Relaxed surfaces of Hf3AlO (Cmcm)

Miller indices refer to the conventional cell with roughly a = 3.3 Å, b = 11.4 Å, c = 8.9 Å. A slab's termination, or an adsorbate's site, needn't be the most stable one. Unless it was free, the lattice is the bulk crystal's, which may come from another functional.

A (130) slab (10 Al, 30 Hf and 10 O atoms), relaxed in r2SCAN+rVV10:
50
Lattice="7.5105 0 0 0 8.7757 0 0 0 26.035" pbc="T T F"
Al 2.222 6.582 7.338
Hf 7.5 4.828 7.93
Hf 4.941 6.582 7.928
Hf 7.5 8.335 7.93
O 5.333 0.018 8.005
O 5.333 4.369 8.005
Al 0.973 2.194 8.214
Hf 3.168 0.394 8.355
Hf 3.168 3.993 8.355
Hf 5.69 2.194 8.523
Al 0.014 6.582 10.048
Hf 2.816 6.582 10.162
Hf 5.429 4.782 10.365
Hf 5.429 8.381 10.365
O 3.151 0.029 10.534
O 3.151 4.359 10.534
Hf 0.916 0.45 10.67
Hf 0.916 3.937 10.67
Hf 3.587 2.194 10.843
Al 6.32 2.194 11.185
Al 5.404 6.582 12.482
Hf 0.683 6.582 12.724
Hf 3.285 4.783 12.774
Hf 3.285 8.381 12.774
O 1.045 0 13.018
O 1.045 4.388 13.018
Hf 6.316 0.395 13.261
Hf 1.408 2.194 13.311
Hf 6.316 3.993 13.261
Al 4.197 2.194 13.553
Al 3.282 6.582 14.85
Hf 6.014 6.582 15.192
Hf 1.175 4.838 15.365
Hf 1.175 8.325 15.365
O 6.45 4.417 15.501
O 6.45 8.747 15.501
Hf 4.173 0.394 15.67
Hf 4.173 3.993 15.67
Hf 6.786 2.194 15.873
Al 2.077 2.194 15.987
Hf 3.912 6.582 17.512
Hf 6.434 4.782 17.68
Hf 6.434 8.381 17.68
Al 1.118 6.582 17.821
O 4.268 4.406 18.03
O 4.268 8.757 18.03
Hf 2.101 0.441 18.106
Hf 4.66 2.194 18.107
Hf 2.101 3.947 18.106
Al 7.38 2.194 18.697

A (112) slab (20 Al, 60 Hf and 20 O atoms), relaxed in r2SCAN+rVV10:
100
Lattice="10.9624 0 0 -1.9686 11.6375 0 0 0 27.808" pbc="T T F"
O 10.902 0.058 7.823
O 5.485 0.213 7.804
Al 1.739 3.189 8.011
Al 0.688 8.86 8.059
Hf 4.121 1.653 8.299
Hf 3.138 7.489 8.297
Hf 10.287 1.799 8.698
Hf 9.207 7.569 8.728
Hf 7.18 0.74 8.76
Hf 6.185 6.52 8.769
Hf 8.67 4.574 8.95
Hf 0.634 5.665 8.939
Hf 7.766 10.389 8.89
Hf -0.284 11.436 8.88
Hf 2.773 10.422 9.228
Al 5.277 9.117 9.264
Al 6.186 3.329 9.36
Hf 3.696 4.706 9.373
O 3.505 0.601 10.06
O 9.025 0.59 10.094
O 2.457 6.422 10.087
O 7.965 6.387 10.114
Al -0.24 3.734 10.72
Al -1.226 9.525 10.669
Hf 2.179 2.356 10.756
Hf 1.207 8.171 10.792
Hf 5.28 1.374 11.239
Hf 8.291 2.456 11.196
Hf 4.282 7.217 11.178
Hf 7.285 8.257 11.201
Hf 5.723 10.939 11.442
Hf 10.741 0.391 11.488
Hf 6.681 5.126 11.484
Hf 9.74 6.235 11.458
Hf 1.814 5.266 11.923
Hf 0.849 11.067 11.896
Al 4.244 3.872 12.011
Al 3.279 9.716 11.983
O 1.549 1.192 12.605
O 7.056 1.183 12.636
O 0.546 7.019 12.624
O 6.026 7.013 12.625
Hf 0.248 2.942 13.334
Al 8.773 4.319 13.26
Hf -0.743 8.772 13.32
Al 7.781 10.12 13.259
Hf 3.299 1.947 13.798
Hf 6.343 3.047 13.785
Hf 2.309 7.79 13.798
Hf 5.353 8.867 13.774
Hf 8.788 0.999 14.01
Hf 4.754 5.743 14.023
Hf 7.799 6.843 14.01
Hf 3.776 11.56 14.034
Hf 0.879 0.018 14.488
Al 2.324 4.471 14.548
Hf -0.113 5.848 14.474
Al 1.348 10.307 14.549
O 5.072 1.776 15.183
O 10.552 1.77 15.184
O 4.042 7.607 15.172
O 9.549 7.598 15.203
Al 6.854 4.918 15.797
Al 5.85 10.711 15.825
Hf 9.283 3.523 15.885
Hf 8.28 9.36 15.912
Hf 1.357 2.554 16.35
Hf 4.416 3.663 16.324
Hf 0.356 8.399 16.32
Hf 3.406 9.488 16.366
Hf 3.812 0.532 16.607
Hf 6.816 1.573 16.63
Hf 2.807 6.334 16.611
Hf 5.817 7.416 16.569
Hf 9.891 0.619 17.016
Al 0.375 5.056 17.088
Hf 8.919 6.434 17.052
Al -0.607 10.903 17.139
O 3.133 2.402 17.694
O 8.641 2.367 17.721
O 2.073 8.199 17.714
O 7.593 8.188 17.748
Hf 7.402 4.084 18.435
Al 4.912 5.461 18.448
Al 3.852 11.311 18.544
Hf 6.356 10.005 18.58
Hf -0.499 3.125 18.869
Hf 2.428 4.215 18.858
Hf 9.413 8.991 18.928
Hf 1.364 10.038 18.918
Hf 4.913 2.27 19.039
Hf 3.918 8.049 19.048
Hf 1.891 1.221 19.08
Hf 0.811 6.991 19.11
Hf 7.96 1.301 19.511
Hf 6.977 7.137 19.509
Al 8.441 11.567 19.749
Al 9.359 5.601 19.797
O 5.613 8.577 20.004
O 0.196 8.732 19.985

A (132) slab (10 Al, 30 Hf and 10 O atoms), relaxed in r2SCAN+rVV10:
50
Lattice="7.5105 0 0 -3.2005 10.0795 0 0 0 25.2334" pbc="T T F"
Al 3.299 1.701 7.57
Hf 0.498 1.697 7.79
Hf 4.27 8.69 7.999
O 0.043 3.839 8.195
Hf 5.366 3.39 8.446
Hf 2.217 4.205 8.376
O 2.195 8.865 8.42
Al 4.439 5.994 8.725
Hf -0.017 9.106 8.743
Hf -0.35 5.783 9.21
Hf 5.752 0.575 9.521
Al 1.006 0.301 10.006
Hf 2.268 7.351 9.97
Hf 3.082 2.11 10.389
O 0.028 7.626 10.435
O 5.317 2.603 10.482
Hf 0.082 3.012 10.521
Hf -2.201 7.792 10.796
Al 2.173 4.771 11.055
Hf 4.989 4.699 11.22
Hf 0.379 9.389 11.815
Al 3.193 9.279 11.954
Hf 0.087 6.193 12.271
O 3.2 1.381 12.617
Hf 5.439 1.804 12.553
O 5.355 6.421 12.617
Hf 0.962 0.958 12.681
Hf 3.114 6.649 12.962
Al 0.007 3.563 13.28
Hf 2.822 3.453 13.419
Hf -1.788 8.143 14.013
Al 1.028 8.071 14.179
Hf 5.401 5.05 14.438
Hf 3.119 9.831 14.712
O 1.083 0.159 14.751
Hf 3.319 0.652 14.845
O 3.173 5.216 14.798
Al 5.394 2.461 15.227
Hf 0.932 5.491 15.264
Hf 0.649 2.188 15.712
Hf 3.55 7.059 16.023
Hf 3.217 3.736 16.49
Al -1.239 6.848 16.508
O 1.005 3.977 16.813
Hf -2.165 9.452 16.787
Hf 0.983 8.637 16.857
O 3.158 9.003 17.038
Hf -1.069 4.152 17.235
Hf 5.903 1.066 17.443
Al 3.101 1.062 17.663

A (023) slab (16 Al, 48 Hf and 16 O atoms), relaxed in r2SCAN+rVV10:
80
Lattice="6.5696 0 0 1.6424 19.1358 0 0 0 25.398" pbc="T T F"
O 1.642 17.309 7.729
Al 3.417 13.747 8.133
Al 6.437 13.744 8.13
Hf 1.643 4.292 8.347
Hf 4.929 4.349 8.382
Hf 3.261 18.3 8.453
Hf 6.594 18.303 8.458
Hf 4.926 8.615 8.857
Hf 1.643 8.667 8.856
O 3.285 10.119 8.893
O 6.57 10.119 8.893
Hf 3.284 1.823 9.029
Hf 6.574 1.81 9.09
Hf 1.641 15.736 9.129
Al 3.247 6.418 9.196
Al 6.608 6.418 9.201
Hf 4.928 11.608 9.242
Hf 1.642 11.692 9.208
Hf 4.929 15.86 9.283
O 1.631 2.963 10.101
O 4.939 2.96 10.086
Al 4.925 18.669 10.729
Al 1.645 18.691 10.767
Hf 3.283 4.209 11.032
Hf 3.284 13.608 11.031
Hf 6.57 13.616 11.026
Hf 6.572 4.222 11.051
Hf 3.283 9.632 11.173
Hf 6.571 9.624 11.168
O 1.648 15.168 11.342
O 4.922 15.173 11.377
Hf 1.643 6.873 11.485
Hf 4.926 6.868 11.463
Hf 1.656 1.576 11.828
Hf 4.914 1.571 11.825
Hf 3.27 16.668 11.796
Hf 6.585 16.666 11.797
Al 1.633 11.635 12.113
Al 4.937 11.634 12.125
O 3.293 8.062 12.699
O 6.562 8.061 12.699
Al 1.652 4.488 13.285
Al 4.918 4.49 13.273
Hf 1.628 14.548 13.57
Hf 4.941 14.553 13.573
Hf 1.658 18.592 13.601
Hf 4.912 18.594 13.601
Hf 1.641 9.251 13.913
Hf 4.928 9.256 13.935
O 4.933 0.951 14.021
O 1.637 0.955 14.056
Hf 3.283 6.5 14.23
Hf 6.571 6.492 14.225
Hf 3.283 11.902 14.347
Hf 3.284 2.508 14.372
Hf 6.57 2.515 14.367
Hf 6.571 11.915 14.366
Al 3.282 16.568 14.631
Al 6.571 16.59 14.669
O 1.654 13.161 15.297
O 4.915 13.164 15.312
Hf 4.926 0.264 16.115
Hf 1.643 4.432 16.19
Hf 4.927 4.516 16.155
Al 3.247 9.706 16.197
Al 6.607 9.705 16.202
Hf 1.643 0.388 16.269
Hf 3.281 14.314 16.308
Hf 6.571 14.301 16.369
O 3.284 6.005 16.505
O 6.57 6.005 16.505
Hf 1.641 7.457 16.542
Hf 4.928 7.508 16.541
Hf 1.666 16.96 16.945
Hf 4.903 16.956 16.94
Hf 4.926 11.775 17.016
Hf 1.642 11.832 17.051
Al 3.418 2.379 17.268
Al 6.437 2.377 17.265
O 3.285 17.951 17.669

A (131) slab (10 Al, 30 Hf and 10 O atoms), relaxed in r2SCAN+rVV10 with the first 20 atoms held:
50
Lattice="7.5105 0 0 2.155 9.1192 0 0 0 26.3481" pbc="T T F"
Hf 8.925 8.447 11.116
Hf 1.137 1.976 11.298
Al 4.192 8.383 11.345
O 6.401 1.527 11.403
Hf 4.154 1.077 11.508
Al 3.254 3.79 11.461
Hf 6.032 3.725 11.691
Hf 8.648 5.421 12.271
O 6.401 5.749 12.596
Hf 4.154 6.077 12.921
Hf 6.77 7.773 13.501
Hf 6.493 1.302 13.684
Al 2.037 7.709 13.731
O 4.246 0.853 13.789
Al 1.099 3.116 13.847
Hf 1.999 0.403 13.894
Hf 3.877 3.051 14.077
Hf 6.493 4.747 14.657
O 4.246 5.075 14.982
Hf 1.999 5.403 15.307
Hf 5.266 6.837 7.682
O 3.245 7.319 7.86
Hf 8.625 7.411 8.288
Al 4.226 0.037 8.632
Hf 1.397 0.048 8.874
O 1.044 2.257 8.931
Hf 3.222 2.648 8.979
Al 5.435 4.407 9.006
Hf 6.4 1.725 9.209
Hf 8.159 4.386 9.382
Hf 3.289 6.044 9.831
O 8.506 6.433 10.228
Hf 6.288 6.786 10.446
Hf 4.622 7.072 15.917
O 2.124 0.199 16.141
Hf 4.341 0.64 16.113
Al 7.421 7.044 16.089
Al 6.458 2.484 16.167
Hf 9.536 8.883 16.241
Hf 1.708 2.429 16.663
Hf 4.313 4.061 17.035
O 2.099 4.495 17.382
Hf 7.386 4.738 17.66
Hf 2.461 6.489 18.132
Hf 4.277 8.951 18.31
Hf 6.988 1.639 18.639
Hf 7.374 8.191 18.563
Al 4.168 1.698 18.749
Al 5.188 6.283 18.687
O 2.063 8.598 18.664

A (113) slab (20 Al, 60 Hf and 20 O atoms), relaxed in r2SCAN+rVV10:
100
Lattice="5.9014 0 0 -0.4163 25.8149 0 0 0 25.7255" pbc="T T F"
O 5.429 25.689 7.803
Hf 1.444 9.148 8.09
Hf 4.163 21.991 8.122
Hf 2.653 6.309 8.17
Hf 5.318 19.188 8.181
Al 3.154 2.174 8.404
Al 4.537 8.477 8.388
Al -0.02 14.946 8.433
Al 1.259 21.363 8.37
Hf 0.88 12.226 8.624
Hf 0.602 24.133 8.579
Hf 3.783 11.173 8.661
Hf 3.625 25.22 8.657
O 0.934 5.291 8.757
O 3.599 18.17 8.771
Hf 4.998 4.258 9.096
Hf 1.759 17.151 9.105
Hf 0.514 1.325 9.163
Hf 3.175 14.173 9.231
O 1.866 10.556 9.713
O 4.579 23.515 9.718
Hf 0.405 6.978 10.029
Hf 3.078 19.873 10.037
Hf 4.686 16.899 10.139
Hf 1.986 4.045 10.159
O 0.018 2.971 10.67
Al 3.723 6.167 10.719
Hf 2.919 8.829 10.748
Hf -0.107 9.986 10.67
Al 4.983 12.665 10.725
O 2.711 15.873 10.653
Al 0.5 19.053 10.733
Hf 2.612 22.902 10.67
Al 1.762 25.566 10.722
Hf -0.305 21.738 10.757
Hf 3.984 1.859 11.144
Hf 0.803 14.788 11.219
Hf 2.319 11.976 11.344
Hf 5.063 24.864 11.397
O 0.946 8.284 11.804
O 3.637 21.192 11.814
Hf 5.454 4.555 12.225
Hf 2.262 17.457 12.236
Hf 1.027 1.759 12.345
Hf 3.74 14.657 12.323
Al 2.778 3.9 12.837
Hf 4.897 7.675 12.83
Al 5.488 16.803 12.841
Hf 1.681 20.574 12.841
O 4.987 0.67 12.863
Hf 1.976 6.58 12.885
Al 4.07 10.351 12.885
O 1.828 13.577 12.863
Hf 4.661 19.479 12.895
Al 0.878 23.254 12.889
Hf -0.083 12.498 13.403
Hf 2.63 25.395 13.381
Hf 1.395 9.698 13.489
Hf 4.104 22.6 13.5
O 0.02 5.962 13.912
O 2.711 18.87 13.921
Hf 4.496 2.29 14.328
Hf 1.338 15.178 14.382
Hf 2.854 12.366 14.506
Hf -0.327 25.295 14.582
Al 1.895 1.589 15.003
Hf 3.961 5.416 14.969
Al 3.157 8.101 14.993
Al 4.575 14.489 15.001
Hf 0.737 18.325 14.978
Al -0.066 20.987 15.006
Hf 1.045 4.252 15.055
O 0.946 11.281 15.073
Hf 3.764 17.168 15.055
O 3.638 24.183 15.055
Hf 4.872 10.255 15.586
Hf 1.671 23.109 15.566
Hf 0.579 7.282 15.689
Hf 3.252 20.176 15.696
O 4.979 3.64 16.008
O 1.79 16.598 16.013
Hf 0.482 12.981 16.495
Hf 3.559 0.015 16.563
Hf 1.898 10.003 16.621
Hf 4.56 22.896 16.629
O 0.058 8.984 16.955
O 2.722 21.863 16.969
Hf 0.032 1.934 17.068
Hf 3.054 3.021 17.147
Hf 2.777 14.928 17.101
Hf -0.126 15.981 17.065
Al 3.677 12.208 17.292
Al 5.022 18.677 17.337
Al 0.503 24.98 17.321
Al 2.397 5.791 17.356
Hf 4.24 7.966 17.545
Hf 5.395 5.163 17.603
Hf 2.213 18.007 17.635
Hf 1.004 20.845 17.555
O 4.13 1.466 17.922

A (043) slab (12 Al, 36 Hf and 12 O atoms), relaxed in r2SCAN+rVV10 with the first 23 atoms held:
60
Lattice="3.2848 0 0 1.6424 24.438 0 0 0 27.0553" pbc="T T F"
Hf 1.642 10.252 11.195
Hf 3.285 12.956 11.413
O 1.642 3.944 11.571
Hf 1.642 19.371 11.729
Hf 3.285 22.074 11.947
Al 1.642 7.556 12.146
Hf 3.285 5.312 12.402
O 3.285 11.04 12.589
Hf 3.285 16.767 12.775
Al 1.642 14.523 13.031
Hf 3.285 0.005 13.231
Hf 1.642 2.709 13.449
O 1.642 18.135 13.606
Hf 3.285 9.124 13.764
Hf 1.642 11.828 13.982
Al 1.642 21.747 14.182
Hf 3.285 19.503 14.438
O 1.642 0.793 14.624
Hf 1.642 6.52 14.81
Al 3.285 4.276 15.067
Hf 3.285 14.196 15.266
Hf 1.642 16.9 15.484
O 3.285 7.888 15.642
O 3.285 0.08 7.759
Hf 3.285 15.764 7.814
Hf 1.642 18.283 7.794
Al 3.285 3.601 8
Hf 1.642 1.253 8.268
Hf 1.642 13.063 8.759
O 1.642 7.062 8.895
Al 3.285 10.782 8.931
Hf 3.285 20.535 9.287
Hf 1.642 23.213 9.324
O 3.285 14.277 9.578
Hf 1.642 5.197 9.704
Hf 3.285 7.943 9.777
Al 3.285 17.793 10.05
Hf 1.642 15.552 10.436
O 1.642 21.276 10.586
Hf 3.285 2.609 10.752
Al 1.642 0.345 10.979
Hf 3.285 23.296 15.816
Hf 3.285 1.544 15.978
Al 3.285 11.477 16.188
Hf 1.642 9.262 16.47
O 1.642 14.986 16.625
Hf 1.642 20.698 16.785
Al 3.285 18.457 17.174
Hf 1.642 3.902 17.426
Hf 3.285 6.658 17.53
O 3.285 21.977 17.646
Hf 1.642 13.001 17.823
Hf 3.285 15.711 17.946
Al 1.642 1.034 18.254
O 3.285 4.764 18.315
Hf 1.642 23.183 18.473
Hf 3.285 10.533 18.855
Al 1.642 8.252 19.201
Hf 1.642 17.967 19.428
Hf 3.285 20.493 19.411

A (112) slab (10 Al, 30 Hf and 10 O atoms), relaxed in r2SCAN+rVV10 with the first 17 atoms held:
50
Lattice="5.9014 0 0 1.8284 10.8088 0 0 0 27.1884" pbc="T T F"
Hf 1.945 7.466 11.457
Hf 7.285 10.669 11.453
Hf 1.031 2.718 11.928
Al 2.811 4.868 12.004
O 4.987 1.721 12.623
O 5.901 7.125 12.623
Al 3.091 9.382 13.243
Hf 3.042 0.723 13.318
Hf 4.517 3.581 13.793
Hf 3.956 6.784 13.79
Hf 1.031 5.624 14.018
Hf 6.371 8.827 14.015
Hf 6.018 0.876 14.49
Al 1.897 3.026 14.565
O 4.987 5.283 15.185
O 5.901 10.688 15.185
Al 2.177 7.54 15.804
O 6.63 5.468 7.801
O 7.673 10.771 7.788
Al 3.115 2.269 8.023
Hf 4.978 4.361 8.316
Hf 6.365 7.222 8.746
Hf 5.876 10.449 8.705
Hf 0.475 1.622 8.889
Hf 2.851 9.385 8.857
Hf 1.958 4.509 9.259
Al 3.684 6.716 9.341
O 5.919 3.554 10.075
O 6.807 8.986 10.098
Al 2.174 0.399 10.691
Hf 3.965 2.551 10.766
Hf 5.414 5.434 11.234
Hf 4.868 8.598 11.215
Hf 3.958 9.729 15.888
Hf 3.595 1.739 16.371
Hf 3.023 4.948 16.35
Hf 6.02 3.836 16.622
Hf 5.466 6.96 16.635
Hf 6.944 9.835 17.016
Al 0.939 1.204 17.122
O 4.057 3.468 17.701
O 5.019 8.888 17.72
Al 1.324 5.712 18.528
Hf 3.079 7.994 18.456
Hf 2.735 0.004 18.865
Hf 2.154 3.061 18.862
Hf 4.49 5.229 19.04
Hf 5.033 2.06 19.096
Hf 5.961 8.067 19.514
Al 1.862 10.258 19.75

A (025) slab (14 Al, 42 Hf and 14 O atoms), relaxed in r2SCAN+rVV10 with the first 28 atoms held:
70
Lattice="3.2848 0 0 1.6424 29.669 0 0 0 27.9213" pbc="T T F"
Hf 1.642 20.059 11.894
Hf 3.285 5.477 11.972
Hf 1.642 8.171 11.96
O 3.285 21.659 11.966
Hf 1.642 23.258 12.038
Al 3.285 0.849 12.412
Hf 1.642 16.062 12.53
O 3.285 9.531 12.804
Hf 1.642 3.001 13.079
Al 3.285 18.214 13.196
Hf 1.642 10.892 13.648
Hf 3.285 13.586 13.637
Hf 3.285 25.474 13.57
O 1.642 27.073 13.643
Hf 3.285 28.673 13.715
Al 1.642 6.263 14.089
Hf 3.285 21.477 14.206
O 1.642 14.946 14.481
Hf 3.285 8.415 14.755
Al 1.642 23.629 14.873
Hf 3.285 1.22 15.247
O 1.642 2.819 15.319
Hf 3.285 16.306 15.325
Hf 1.642 19 15.313
Hf 3.285 4.418 15.392
Al 3.285 11.678 15.766
Hf 1.642 26.892 15.883
O 3.285 20.361 16.157
Hf 1.642 29.654 7.605
Al 1.642 2.263 8.039
O 3.285 23.237 8.085
Hf 1.642 24.318 8.606
Hf 3.285 27.172 8.663
Al 1.642 19.704 8.995
Hf 1.642 5.265 9.291
O 1.642 28.457 9.467
Al 3.285 7.55 9.711
Hf 3.285 21.887 9.71
O 1.642 16.243 10.182
Hf 1.642 0.129 10.261
Hf 3.285 2.807 10.28
Hf 3.285 14.753 10.437
Hf 3.285 17.804 10.358
Al 3.285 25.173 10.772
Hf 3.285 10.58 10.931
O 1.642 4.131 11.17
Hf 1.642 27.324 11.405
Al 1.642 12.776 11.489
Hf 1.642 13.852 16.478
Al 3.285 29.084 16.585
Hf 1.642 6.669 16.927
Hf 1.642 21.711 17.04
Hf 3.285 24.41 16.999
O 3.285 8.248 17.054
Hf 1.642 9.809 17.067
Al 1.642 16.979 17.435
Hf 1.642 2.446 17.555
O 1.642 25.776 17.803
Hf 3.285 19.153 18.057
Al 3.285 4.692 18.264
Hf 3.285 12.106 18.488
Hf 3.285 27.105 18.64
Hf 3.285 0.143 18.764
O 1.642 13.566 18.85
Hf 3.285 15.181 18.831
Al 3.285 22.523 19.183
Hf 1.642 24.718 19.7
Hf 1.642 20.492 20.145
Hf 1.642 17.473 20.181
O 3.285 18.951 20.443

A (011) slab (6 Al, 18 Hf and 6 O atoms), relaxed in r2SCAN+rVV10 with the first 14 atoms held:
30
Lattice="3.2848 0 0 0 14.3363 0 0 0 25.4092" pbc="T T F"
Al 1.642 0.825 10.913
O 1.642 4.482 10.97
Al 1.642 8.139 11.026
O 0 11.65 10.97
Hf 0 5.955 11.599
Hf 1.642 12.628 12.237
Hf 0 9.921 12.405
Hf 1.642 3.526 13.004
Hf 0 0.819 13.172
Hf 1.642 7.492 13.811
O 1.642 1.796 14.439
Al 0 5.307 14.383
O 0 8.964 14.439
Al 0 12.621 14.496
Al 0 3.817 7.525
O 0 0.208 7.74
Hf 1.642 1.444 8.081
Hf 0 8.258 8.717
Hf 1.642 5.685 9.011
Hf 0 13.418 9.441
Hf 1.642 10.727 9.817
Hf 0 3.094 10.324
Hf 1.642 10.444 15.087
Hf 0 2.718 15.614
Hf 1.642 14.335 15.901
Hf 0 8 16.504
Hf 1.642 5.34 16.71
Hf 0 12.04 17.261
O 0 6.172 17.569
Al 1.642 9.811 17.924
